Relaxed surfaces of LiHf2N3 (P-3m1)

Miller indices refer to the conventional cell with roughly a = 3.2 Å, c = 7.5 Å. A slab's termination, or an adsorbate's site, needn't be the most stable one. Unless it was free, the lattice is the bulk crystal's, which may come from another functional.

A (0001) slab (8 Hf, 4 Li and 12 N atoms), relaxed in PBEsol:
24
Lattice="3.1988 0 0 0 5.5405 0 0 0 30.37" pbc="T T F"
Li 0 0.072 7.908
N 1.599 4.672 8.894
N 0 1.788 8.987
Hf 0 3.656 9.86
Hf 1.599 0.936 9.993
N 1.599 2.792 11.318
N 0 5.525 11.365
Hf 1.599 4.616 12.744
Hf 0 1.85 12.767
N 1.599 0.929 13.739
N 0 3.69 13.745
Li 1.599 2.783 15.183
Li 0 5.527 15.187
N 0 1.841 16.631
N 1.599 4.621 16.625
Hf 1.599 0.921 17.603
Hf 0 3.695 17.626
N 1.599 2.785 19.005
N 0 5.518 19.052
Hf 0 1.835 20.377
Hf 1.599 4.654 20.51
N 1.599 0.982 21.383
N 0 3.638 21.476
Li 1.599 2.698 22.462

A (0001) slab (4 Hf, 2 Li and 6 N atoms), relaxed in PBEsol with the first 4 atoms held:
12
Lattice="3.1988 0 0 -1.5994 2.7702 0 0 0 28.9266" pbc="T T F"
N 1.599 0.923 12.298
Li 0 0 13.742
N 0 1.847 15.185
Hf 1.599 0.923 16.171
N 0 1.847 7.597
Hf 1.599 0.923 8.421
N 0 0 9.948
Hf 0 1.847 11.263
N 0 0 17.626
Hf 0 1.847 18.944
N 1.599 0.923 20.092
Li 0 0 21.086
